Relaxed structures from a DFT study of these cases:
- methoxo(methyl)bis(methylcyclopentadienyl)hafnium adsorbed on Si(100)-(2×1), with one H on each dimer atom
- the reaction Si-H* + Hf(MeCp)2Me(OMe) → Si-Hf(MeCp)2(OMe)* + CH4 (Hf(MeCp)2Me(OMe) = methoxo(methyl)bis(methylcyclopentadienyl)hafnium) on Si(100)-(2×1), with one H on each dimer atom
- the reaction Hf(MeCp)2Me(OMe) → Hf(MeCp)2(OMe)* + Me* (opening one of the surface's Si-Si bonds; Hf(MeCp)2Me(OMe) = methoxo(methyl)bis(methylcyclopentadienyl)hafnium) on Si(100)-(2×1), with one H on each dimer atom
- the reaction Si-H* + Hf(MeCp)2Me(OMe) → Si-Me* + HfH(MeCp)2(OMe) (Hf(MeCp)2Me(OMe) = methoxo(methyl)bis(methylcyclopentadienyl)hafnium) on Si(100)-(2×1), with one H on each dimer atom
- the reaction Si-H* + Hf(MeCp)2Me(OMe) → Si-Hf(MeCp)2Me* + MeOH (Hf(MeCp)2Me(OMe) = methoxo(methyl)bis(methylcyclopentadienyl)hafnium) on Si(100)-(2×1), with one H on each dimer atom
- the reaction Si-H* + Hf(MeCp)2Me(OMe) → Si-OMe* + HfH(MeCp)2Me (Hf(MeCp)2Me(OMe) = methoxo(methyl)bis(methylcyclopentadienyl)hafnium) on Si(100)-(2×1), with one H on each dimer atom

They can include metastable forms and reference structures, such as a clean host or a free molecule. Learned potentials proposed many of the starting structures, and made any amorphous part.

A slab (C13H40HfOSi56), relaxed in r2SCAN+rVV10 with the first 32 atoms held:
111
Lattice="10.8715 0 0 0 10.8715 0 0 0 32.5" pbc="T T F"
H 0.806 0.806 6.006
H 6.239 0.804 6
H 1.912 1.912 6.006
H 7.35 1.914 6
H 3.524 3.524 6.006
H 8.957 3.522 6
H 4.63 4.63 6.006
H 10.068 4.632 6
H 0.804 6.239 6
H 6.242 6.242 6.006
H 7.348 7.348 6.006
H 1.914 7.35 6
H 3.522 8.957 6
H 8.959 8.959 6.006
H 4.632 10.068 6
H 10.066 10.066 6.006
Si 0 0 6.928
Si 5.436 0 6.928
Si 2.718 2.718 6.928
Si 8.154 2.718 6.928
Si 0 5.436 6.928
Si 5.436 5.436 6.928
Si 2.718 8.154 6.928
Si 8.154 8.154 6.928
Si 4.077 1.359 8.287
Si 9.513 1.359 8.287
Si 1.359 4.077 8.287
Si 6.795 4.077 8.287
Si 4.077 6.795 8.287
Si 9.513 6.795 8.287
Si 1.359 9.513 8.287
Si 6.795 9.513 8.287
Si 8.128 0.027 9.635
Si 5.447 2.705 9.639
Si 10.849 2.742 9.644
Si 2.697 5.461 9.645
Si 0.037 8.116 9.634
Si 5.412 8.175 9.646
Si 8.177 5.414 9.652
Si 2.742 10.848 9.654
Si 1.368 1.377 10.926
Si 4.073 4.085 10.929
Si 6.778 6.785 10.929
Si 9.521 9.501 10.877
Si 6.781 1.366 11.063
Si 9.528 4.085 11.093
Si 1.37 6.793 11.095
Si 4.07 9.495 11.096
Si 8.163 8.158 12.196
Si 0.008 10.847 12.189
Si 2.704 2.757 12.263
Si 5.413 5.438 12.271
Si 5.425 0.01 12.464
Si 8.133 2.728 12.454
Si 0.038 5.427 12.509
Si 2.734 8.12 12.526
Si 9.563 1.258 13.627
Si 4.001 1.454 13.71
Si 6.714 4.147 13.737
Si 9.453 6.885 13.686
Si 6.878 9.447 13.671
Si 1.285 9.588 13.715
Si 1.492 4.05 13.826
Si 4.117 6.648 13.825
Si 0.443 2.197 14.844
Si 2.185 0.545 14.899
Si 7.675 5.962 14.905
Si 5.962 7.664 14.885
Si 10.349 8.679 14.915
Si 8.65 10.378 14.902
Si 4.915 3.225 14.959
Si 3.216 4.938 15.267
H 10.784 2.416 16.214
H 2.547 0.258 16.322
H 5.386 2.726 16.292
H 8.084 5.616 16.303
H 5.662 8.135 16.266
H 10.71 8.3 16.312
H 2.767 8.751 16.341
H 8.274 10.78 16.293
H 0.122 4.731 16.722
H 5.845 5.31 16.941
H 1.764 2.663 17.331
C 2.556 8.645 17.411
H 1.69 9.272 17.647
C 0.605 4.556 17.673
O 2.292 7.313 17.711
C 5.376 5.44 17.902
C 1.47 3.464 17.991
H 10.329 7.052 17.979
H 3.427 9.024 17.961
Hf 2.889 5.523 18.058
H 5.233 7.649 18.105
C 5.074 6.67 18.526
H 5.093 3.34 18.595
C 4.993 4.398 18.785
C 0.464 5.362 18.816
C 10.481 6.575 18.946
C 1.868 3.606 19.325
H 9.5 6.305 19.345
H 0.058 7.309 19.618
C 1.299 4.81 19.824
C 4.489 6.407 19.789
H 2.529 2.941 19.858
C 4.463 5 19.948
H 3.57 8.28 20.303
H 4.083 4.484 20.817
H 1.406 5.198 20.828
C 4.042 7.424 20.788
H 4.894 7.8 21.362
H 3.329 6.999 21.496

A slab (C13H40HfOSi56), relaxed in r2SCAN+rVV10 with the first 32 atoms held:
111
Lattice="10.8715 0 0 0 10.8715 0 0 0 32.5" pbc="T T F"
H 0.806 0.806 6.006
H 6.239 0.804 6
H 1.912 1.912 6.006
H 7.35 1.914 6
H 3.524 3.524 6.006
H 8.957 3.522 6
H 4.63 4.63 6.006
H 10.068 4.632 6
H 0.804 6.239 6
H 6.242 6.242 6.006
H 7.348 7.348 6.006
H 1.914 7.35 6
H 3.522 8.957 6
H 8.959 8.959 6.006
H 4.632 10.068 6
H 10.066 10.066 6.006
Si 0 0 6.928
Si 5.436 0 6.928
Si 2.718 2.718 6.928
Si 8.154 2.718 6.928
Si 0 5.436 6.928
Si 5.436 5.436 6.928
Si 2.718 8.154 6.928
Si 8.154 8.154 6.928
Si 4.077 1.359 8.287
Si 9.513 1.359 8.287
Si 1.359 4.077 8.287
Si 6.795 4.077 8.287
Si 4.077 6.795 8.287
Si 9.513 6.795 8.287
Si 1.359 9.513 8.287
Si 6.795 9.513 8.287
Si 8.128 0.027 9.635
Si 5.447 2.705 9.639
Si 10.849 2.742 9.644
Si 2.697 5.461 9.645
Si 0.037 8.116 9.634
Si 5.412 8.175 9.646
Si 8.177 5.414 9.652
Si 2.742 10.849 9.653
Si 1.368 1.377 10.926
Si 4.073 4.085 10.929
Si 6.778 6.785 10.929
Si 9.521 9.501 10.877
Si 6.781 1.366 11.063
Si 9.528 4.085 11.092
Si 1.37 6.793 11.094
Si 4.07 9.495 11.096
Si 8.163 8.158 12.196
Si 0.008 10.847 12.189
Si 2.704 2.758 12.262
Si 5.413 5.438 12.27
Si 5.425 0.01 12.464
Si 8.133 2.728 12.454
Si 0.038 5.427 12.509
Si 2.734 8.121 12.525
Si 9.563 1.258 13.626
Si 4.002 1.454 13.71
Si 6.714 4.148 13.737
Si 9.453 6.885 13.686
Si 6.878 9.447 13.671
Si 1.285 9.588 13.714
Si 1.491 4.05 13.826
Si 4.117 6.648 13.825
Si 0.444 2.196 14.843
Si 2.185 0.544 14.898
Si 7.675 5.962 14.904
Si 5.961 7.664 14.884
Si 10.349 8.68 14.914
Si 8.651 10.378 14.902
Si 4.915 3.225 14.958
Si 3.215 4.938 15.267
H 10.784 2.415 16.214
H 2.547 0.257 16.32
H 5.386 2.726 16.291
H 8.083 5.615 16.303
H 5.662 8.135 16.266
H 10.712 8.302 16.311
H 2.752 8.754 16.344
H 8.275 10.78 16.292
H 0.123 4.725 16.719
H 5.844 5.305 16.944
H 1.764 2.66 17.335
C 2.554 8.644 17.416
C 0.604 4.553 17.671
O 2.289 7.312 17.714
H 1.693 9.273 17.666
C 5.374 5.436 17.904
C 1.469 3.462 17.993
H 10.319 7.044 17.969
H 3.433 9.019 17.958
Hf 2.887 5.522 18.059
H 5.234 7.645 18.104
C 5.074 6.667 18.527
H 5.087 3.338 18.598
C 4.989 4.396 18.787
C 0.46 5.362 18.812
C 10.477 6.574 18.938
C 1.864 3.606 19.327
H 9.497 6.304 19.343
H 0.054 7.312 19.604
C 1.294 4.812 19.823
C 4.488 6.406 19.79
H 2.524 2.943 19.863
C 4.46 4.999 19.949
H 3.542 8.266 20.306
H 4.078 4.485 20.818
H 1.398 5.202 20.826
C 4.041 7.424 20.788
H 4.896 7.821 21.341
H 3.351 6.991 21.514

A slab (C13H40HfSi56), relaxed in r2SCAN+rVV10 with the first 32 atoms held:
110
Lattice="10.8715 0 0 0 10.8715 0 0 0 32.5" pbc="T T F"
H 0.806 0.806 6.005
H 6.239 0.804 6
H 1.912 1.912 6.005
H 7.35 1.914 6
H 3.524 3.524 6.005
H 8.957 3.522 6
H 4.63 4.63 6.005
H 10.068 4.632 6
H 0.804 6.239 6
H 6.242 6.242 6.005
H 7.348 7.348 6.005
H 1.914 7.35 6
H 3.522 8.957 6
H 8.959 8.959 6.005
H 4.632 10.068 6
H 10.066 10.066 6.005
Si 0 0 6.928
Si 5.436 0 6.928
Si 2.718 2.718 6.928
Si 8.154 2.718 6.928
Si 0 5.436 6.928
Si 5.436 5.436 6.928
Si 2.718 8.154 6.928
Si 8.154 8.154 6.928
Si 4.077 1.359 8.287
Si 9.513 1.359 8.287
Si 1.359 4.077 8.287
Si 6.795 4.077 8.287
Si 4.077 6.795 8.287
Si 9.513 6.795 8.287
Si 1.359 9.513 8.287
Si 6.795 9.513 8.287
Si 8.128 0.024 9.645
Si 5.467 2.685 9.643
Si 10.846 2.738 9.64
Si 2.695 5.458 9.636
Si 0.015 8.136 9.64
Si 5.416 8.18 9.641
Si 8.173 5.413 9.652
Si 2.748 10.85 9.65
Si 1.35 1.356 10.917
Si 4.084 4.074 10.899
Si 6.798 6.814 10.925
Si 9.501 9.512 10.922
Si 6.797 1.352 11.101
Si 9.495 4.047 11.085
Si 1.356 6.798 11.063
Si 4.111 9.531 11.091
Si 10.85 0.005 12.235
Si 2.725 2.718 12.211
Si 5.439 5.434 12.212
Si 8.137 8.183 12.265
Si 10.853 5.429 12.437
Si 2.73 8.167 12.438
Si 8.154 2.679 12.528
Si 5.48 10.865 12.543
Si 4.008 1.453 13.727
Si 1.419 4.013 13.664
Si 6.706 4.155 13.724
Si 4.153 6.74 13.672
Si 9.43 6.848 13.685
Si 1.293 9.581 13.671
Si 9.561 1.198 13.798
Si 6.951 9.471 13.854
Si 2.196 0.512 14.89
Si 0.505 2.224 14.88
Si 4.853 3.31 14.916
Si 3.164 4.992 14.882
Si 7.644 5.942 14.934
Si 5.929 7.636 14.928
Si 10.414 8.598 14.879
Si 8.755 10.312 15.241
H 7.142 1.755 15.895
H 0.08 8.067 16.166
H 2.539 0.126 16.291
H 0.188 2.648 16.276
H 5.155 3.053 16.348
H 2.783 5.358 16.282
H 8.028 5.564 16.33
H 5.469 7.913 16.319
H 5.074 10.861 16.569
C 7.252 1.722 16.968
H 0.703 10.202 17.215
H 9.148 2.852 17.292
C 5.035 0.5 17.535
H 4.259 1.265 17.459
C 8.304 2.323 17.707
H 6.279 9.174 17.736
C 6.338 1.132 17.875
H 1.18 1.826 18.025
Hf 8.547 10.776 18.046
H 10.177 8.099 18.13
C 0.111 10.176 18.117
H 7.585 8.147 18.325
H 4.723 10.65 18.291
C 7.107 9.125 18.445
C 10.27 9.057 18.614
C 10.831 0.379 19.027
C 0.688 1.683 18.986
C 8.043 2.103 19.076
C 6.85 1.349 19.178
H 0.038 2.543 19.161
H 6.662 9.143 19.448
H 1.461 1.698 19.76
C 9.672 9.431 19.833
H 8.653 2.439 19.9
H 6.393 1.001 20.093
C 9.997 10.784 20.08
H 9.042 8.807 20.446
H 9.7 0.485 20.947

A slab (C13H40HfSi56), relaxed in r2SCAN+rVV10 with the first 32 atoms held:
110
Lattice="10.8715 0 0 0 10.8715 0 0 0 32.5" pbc="T T F"
H 0.806 0.806 6.005
H 6.239 0.804 6
H 1.912 1.912 6.005
H 7.35 1.914 6
H 3.524 3.524 6.005
H 8.957 3.522 6
H 4.63 4.63 6.005
H 10.068 4.632 6
H 0.804 6.239 6
H 6.242 6.242 6.005
H 7.348 7.348 6.005
H 1.914 7.35 6
H 3.522 8.957 6
H 8.959 8.959 6.005
H 4.632 10.068 6
H 10.066 10.066 6.005
Si 0 0 6.928
Si 5.436 0 6.928
Si 2.718 2.718 6.928
Si 8.154 2.718 6.928
Si 0 5.436 6.928
Si 5.436 5.436 6.928
Si 2.718 8.154 6.928
Si 8.154 8.154 6.928
Si 4.077 1.359 8.287
Si 9.513 1.359 8.287
Si 1.359 4.077 8.287
Si 6.795 4.077 8.287
Si 4.077 6.795 8.287
Si 9.513 6.795 8.287
Si 1.359 9.513 8.287
Si 6.795 9.513 8.287
Si 8.132 0.022 9.646
Si 5.471 2.684 9.639
Si 10.846 2.74 9.643
Si 8.175 5.41 9.649
Si 2.693 5.462 9.636
Si 0.016 8.139 9.641
Si 5.413 8.18 9.642
Si 2.741 10.85 9.65
Si 1.342 1.351 10.924
Si 4.085 4.073 10.889
Si 6.799 6.807 10.919
Si 9.51 9.517 10.929
Si 6.803 1.353 11.096
Si 9.501 4.057 11.091
Si 1.354 6.804 11.067
Si 4.094 9.524 11.089
Si 2.727 2.718 12.197
Si 5.438 5.429 12.205
Si 10.848 0.007 12.265
Si 8.146 8.171 12.251
Si 8.162 2.685 12.523
Si 10.856 5.444 12.452
Si 2.714 8.169 12.459
Si 5.47 10.861 12.515
Si 4.006 1.447 13.702
Si 1.436 4.018 13.655
Si 6.712 4.152 13.712
Si 4.149 6.728 13.668
Si 9.435 6.87 13.712
Si 1.284 9.588 13.721
Si 9.559 1.224 13.822
Si 6.94 9.465 13.802
Si 2.221 0.521 14.917
Si 0.53 2.244 14.885
Si 4.88 3.275 14.903
Si 3.192 4.967 14.887
Si 7.641 5.938 14.927
Si 5.931 7.635 14.896
Si 10.371 8.647 14.933
Si 8.665 10.352 15.224
H 5.796 0.248 16.087
H 2.6 0.167 16.321
H 0.251 2.704 16.275
H 5.175 2.957 16.326
H 2.809 5.338 16.285
H 8.005 5.55 16.325
H 5.472 7.931 16.284
H 10.85 8.128 16.25
C 6.009 0.302 17.143
H 0.179 0.616 17.062
H 6.958 2.311 17.371
H 7.211 7.801 17.645
H 9.373 2.941 17.687
C 6.604 1.398 17.822
H 5.27 9.22 17.907
C 10.585 0.333 17.991
H 8.932 7.696 18.042
Hf 8.217 10.422 18.022
H 0.206 9.043 18.13
C 5.714 10.183 18.104
C 7.997 8.212 18.285
C 10.628 9.917 18.572
C 9.668 2.674 18.703
C 9.876 1.202 18.864
H 10.591 3.218 18.917
C 6.642 1.083 19.196
H 7.741 7.928 19.313
H 8.902 3.041 19.388
C 6.114 10.653 19.38
C 9.942 9.967 19.8
C 9.481 0.42 19.982
H 7.009 1.726 19.98
H 5.876 8.868 20.542
H 9.776 9.137 20.469
C 5.922 9.947 20.682
H 8.943 0.787 20.842
H 4.986 10.261 21.152
H 6.729 10.167 21.383

A slab (C14H44HfOSi56), relaxed in r2SCAN+rVV10 with the first 32 atoms held:
116
Lattice="10.8715 0 0 0 10.8715 0 0 0 32.5" pbc="T T F"
H 0.806 0.806 6.005
H 6.239 0.804 6
H 1.912 1.912 6.005
H 7.35 1.914 6
H 3.524 3.524 6.005
H 8.957 3.522 6
H 4.63 4.63 6.005
H 10.068 4.632 6
H 0.804 6.239 6
H 6.242 6.242 6.005
H 7.348 7.348 6.005
H 1.914 7.35 6
H 3.522 8.957 6
H 8.959 8.959 6.005
H 4.632 10.068 6
H 10.066 10.066 6.005
Si 0 0 6.928
Si 5.436 0 6.928
Si 2.718 2.718 6.928
Si 8.154 2.718 6.928
Si 0 5.436 6.928
Si 5.436 5.436 6.928
Si 2.718 8.154 6.928
Si 8.154 8.154 6.928
Si 4.077 1.359 8.287
Si 9.513 1.359 8.287
Si 1.359 4.077 8.287
Si 6.795 4.077 8.287
Si 4.077 6.795 8.287
Si 9.513 6.795 8.287
Si 1.359 9.513 8.287
Si 6.795 9.513 8.287
Si 8.133 0.023 9.633
Si 5.451 2.702 9.646
Si 10.867 2.735 9.643
Si 2.693 5.461 9.647
Si 0.038 8.114 9.636
Si 5.418 8.154 9.637
Si 2.73 0.006 9.651
Si 8.156 5.42 9.653
Si 4.069 4.085 10.934
Si 9.523 9.501 10.883
Si 1.391 1.412 10.98
Si 9.529 4.082 11.045
Si 6.742 6.757 10.971
Si 4.069 9.499 11.027
Si 6.796 1.363 11.063
Si 1.365 6.786 11.099
Si 8.155 8.144 12.19
Si 0.012 10.859 12.199
Si 5.359 5.403 12.344
Si 8.178 2.734 12.429
Si 2.743 2.808 12.351
Si 5.424 10.838 12.407
Si 0.006 5.4 12.484
Si 2.748 8.163 12.464
Si 9.588 1.272 13.655
Si 4.039 1.385 13.691
Si 6.75 4.111 13.733
Si 9.433 6.857 13.673
Si 6.885 9.449 13.656
Si 1.289 9.574 13.693
Si 4.077 6.739 13.825
Si 1.445 4.097 13.878
Si 2.219 0.496 14.9
Si 0.489 2.176 14.894
Si 7.65 5.949 14.916
Si 5.966 7.68 14.884
Si 10.346 8.654 14.873
Si 8.667 10.365 14.888
Si 5.61 2.505 15.02
H 1.409 6.759 15.029
H 6.657 1.477 15.312
Si 2.492 5.742 15.318
H 2.609 0.153 16.302
H 10.866 2.363 16.287
H 8.024 5.607 16.326
H 5.71 8.143 16.276
H 10.678 8.25 16.264
H 8.309 10.72 16.297
H 4.164 3.804 16.588
H 10.669 4.9 16.638
C 4.952 3.055 16.687
H 4.543 2.192 17.22
H 5.287 5.951 17.17
H 5.765 3.477 17.281
H 1.693 3.145 17.427
H 0.748 9.72 17.489
C 0.232 4.834 17.626
H 9.625 7.209 17.815
C 1.224 3.893 18.046
O 1.5 7.901 18.041
H 4.559 8.393 18.021
C 4.791 6.176 18.1
Hf 2.299 6.161 18.176
C 1.364 9.266 18.272
H 2.337 9.771 18.269
C 4.428 7.467 18.561
C 10.745 5.628 18.731
C 9.703 6.693 18.771
H 4.548 4.175 19.048
H 8.725 6.257 18.995
C 4.414 5.243 19.093
H 0.875 9.447 19.237
C 1.488 4.123 19.4
H 9.925 7.433 19.54
C 0.702 5.235 19.816
C 3.834 7.342 19.838
H 2.198 3.584 20.007
C 3.813 5.962 20.154
H 3.441 9.412 20.24
C 3.372 8.444 20.733
H 0.662 5.652 20.813
H 3.428 5.54 21.07
H 2.338 8.304 21.057
H 3.992 8.482 21.632

A slab (C14H44HfOSi56), relaxed in r2SCAN+rVV10 with the first 32 atoms held:
116
Lattice="10.8715 0 0 0 10.8715 0 0 0 32.5" pbc="T T F"
H 0.806 0.806 6.005
H 6.239 0.804 6
H 1.912 1.912 6.005
H 7.35 1.914 6
H 3.524 3.524 6.005
H 8.957 3.522 6
H 4.63 4.63 6.005
H 10.068 4.632 6
H 0.804 6.239 6
H 6.242 6.242 6.005
H 7.348 7.348 6.005
H 1.914 7.35 6
H 3.522 8.957 6
H 8.959 8.959 6.005
H 4.632 10.068 6
H 10.066 10.066 6.005
Si 0 0 6.928
Si 5.436 0 6.928
Si 2.718 2.718 6.928
Si 8.154 2.718 6.928
Si 0 5.436 6.928
Si 5.436 5.436 6.928
Si 2.718 8.154 6.928
Si 8.154 8.154 6.928
Si 4.077 1.359 8.287
Si 9.513 1.359 8.287
Si 1.359 4.077 8.287
Si 6.795 4.077 8.287
Si 4.077 6.795 8.287
Si 9.513 6.795 8.287
Si 1.359 9.513 8.287
Si 6.795 9.513 8.287
Si 8.133 0.023 9.634
Si 5.451 2.702 9.646
Si 10.867 2.735 9.643
Si 2.694 5.461 9.647
Si 0.038 8.115 9.637
Si 5.418 8.154 9.638
Si 2.73 0.006 9.651
Si 8.156 5.421 9.654
Si 4.069 4.085 10.934
Si 9.524 9.501 10.885
Si 1.392 1.412 10.98
Si 9.53 4.083 11.046
Si 6.743 6.758 10.971
Si 4.069 9.498 11.027
Si 6.797 1.363 11.064
Si 1.365 6.787 11.1
Si 8.156 8.143 12.192
Si 0.012 10.859 12.2
Si 5.36 5.403 12.345
Si 8.179 2.735 12.429
Si 2.744 2.808 12.351
Si 5.424 10.838 12.407
Si 0.006 5.401 12.486
Si 2.748 8.163 12.465
Si 9.588 1.273 13.655
Si 4.039 1.385 13.691
Si 6.751 4.112 13.732
Si 9.434 6.858 13.677
Si 6.885 9.448 13.656
Si 1.289 9.575 13.695
Si 4.077 6.739 13.826
Si 1.446 4.098 13.878
Si 2.22 0.497 14.901
Si 0.489 2.178 14.895
Si 7.65 5.949 14.918
Si 5.966 7.68 14.885
Si 10.347 8.656 14.877
Si 8.666 10.366 14.889
Si 5.612 2.504 15.017
H 1.412 6.757 15.034
H 6.659 1.476 15.307
Si 2.495 5.739 15.321
H 2.609 0.151 16.304
H 10.866 2.369 16.287
H 8.022 5.606 16.328
H 5.708 8.144 16.278
H 10.683 8.254 16.268
H 8.303 10.725 16.294
H 4.169 3.804 16.586
H 10.671 4.906 16.648
C 4.956 3.054 16.684
H 4.545 2.192 17.217
H 5.292 5.955 17.169
H 5.77 3.475 17.277
H 1.689 3.145 17.434
H 0.752 9.721 17.516
C 0.235 4.839 17.635
H 9.628 7.211 17.822
O 1.519 7.9 18.043
H 4.569 8.39 18.044
C 1.224 3.895 18.054
C 4.799 6.173 18.103
Hf 2.308 6.157 18.182
C 1.375 9.262 18.29
H 2.345 9.772 18.287
C 4.439 7.46 18.576
C 10.752 5.635 18.741
C 9.716 6.704 18.782
H 4.556 4.163 19.033
H 8.738 6.276 19.023
C 4.423 5.231 19.088
H 0.893 9.43 19.26
C 1.491 4.123 19.407
H 9.951 7.451 19.541
C 0.709 5.239 19.824
C 3.845 7.323 19.852
H 2.201 3.583 20.012
C 3.824 5.941 20.156
H 3.448 9.389 20.274
H 0.675 5.657 20.821
C 3.38 8.416 20.757
H 3.44 5.511 21.07
H 2.346 8.272 21.078
H 3.999 8.446 21.658

A slab (CH26Si56), relaxed in r2SCAN+rVV10 with the first 32 atoms held:
83
Lattice="10.8715 0 0 0 10.8715 0 0 0 32.5" pbc="T T F"
H 0.806 0.806 6.005
H 6.239 0.804 6
H 1.912 1.912 6.005
H 7.35 1.914 6
H 3.524 3.524 6.005
H 8.957 3.522 6
H 4.63 4.63 6.005
H 10.068 4.632 6
H 0.804 6.239 6
H 6.242 6.242 6.005
H 7.348 7.348 6.005
H 1.914 7.35 6
H 3.522 8.957 6
H 8.959 8.959 6.005
H 4.632 10.068 6
H 10.066 10.066 6.005
Si 0 0 6.928
Si 5.436 0 6.928
Si 2.718 2.718 6.928
Si 8.154 2.718 6.928
Si 0 5.436 6.928
Si 5.436 5.436 6.928
Si 2.718 8.154 6.928
Si 8.154 8.154 6.928
Si 4.077 1.359 8.287
Si 9.513 1.359 8.287
Si 1.359 4.077 8.287
Si 6.795 4.077 8.287
Si 4.077 6.795 8.287
Si 9.513 6.795 8.287
Si 1.359 9.513 8.287
Si 6.795 9.513 8.287
Si 8.13 0.023 9.643
Si 5.459 2.694 9.643
Si 10.848 2.741 9.643
Si 8.177 5.413 9.643
Si 2.695 5.459 9.643
Si 0.024 8.13 9.643
Si 5.412 8.177 9.643
Si 2.741 10.848 9.643
Si 1.358 1.358 10.917
Si 4.077 4.077 10.917
Si 6.796 6.796 10.917
Si 9.513 9.512 10.916
Si 6.794 1.359 11.084
Si 9.512 4.077 11.084
Si 1.359 6.794 11.084
Si 4.077 9.513 11.084
Si 2.718 2.717 12.232
Si 5.436 5.436 12.232
Si 8.155 8.155 12.233
Si -0.001 10.87 12.232
Si 8.156 2.716 12.485
Si 0 5.436 12.485
Si 2.717 8.154 12.485
Si 5.437 10.869 12.485
Si 9.583 1.272 13.725
Si 4 1.434 13.724
Si 1.435 3.999 13.724
Si 6.72 4.153 13.723
Si 4.154 6.718 13.724
Si 9.438 6.874 13.726
Si 6.881 9.442 13.726
Si 1.28 9.587 13.726
Si 2.208 0.507 14.941
Si 0.503 2.208 14.937
Si 4.928 3.226 14.94
Si 3.225 4.929 14.943
Si 7.647 5.945 14.941
Si 5.945 7.649 14.938
Si 10.355 8.671 14.942
Si 8.649 10.377 14.979
H 2.583 0.132 16.338
H 0.132 2.587 16.334
H 5.305 2.849 16.336
H 2.85 5.304 16.338
H 8.022 5.568 16.337
H 5.566 8.021 16.335
H 10.736 8.289 16.337
H 7.373 0.749 16.712
C 8.162 10.865 16.734
H 9.018 0.408 17.271
H 7.793 10 17.288

A molecule (C13H18HfO), relaxed in r2SCAN+rVV10:
33
C13H18HfO
H 0.383 -0.71 -2.025
Hf 0.294 -0.288 -0.248
C 1.029 1.985 0.478
C 1.102 2.006 -0.932
C 0.27 2.827 -1.862
C 2.11 1.083 -1.314
C 2.658 0.508 -0.146
C 1.976 1.052 0.969
H 0.338 2.562 1.077
H -0.533 3.334 -1.329
H -0.178 2.209 -2.643
H 0.877 3.591 -2.355
H 2.408 0.868 -2.328
H 3.446 -0.228 -0.114
H 2.162 0.821 2.007
C 0.273 -1.786 1.721
C -0.91 -2.126 1.01
C -2.312 -1.91 1.473
C -0.511 -2.68 -0.22
C 0.911 -2.743 -0.253
C 1.392 -2.215 0.955
H 0.307 -1.353 2.71
H -2.971 -1.692 0.633
H -2.374 -1.077 2.174
H -2.691 -2.801 1.98
H -1.173 -2.988 -1.016
H 1.505 -3.115 -1.073
H 2.427 -2.115 1.24
C -2.473 1.427 -0.108
O -1.48 0.465 -0.231
H -2.888 1.676 -1.091
H -2.085 2.351 0.34
H -3.292 1.063 0.523
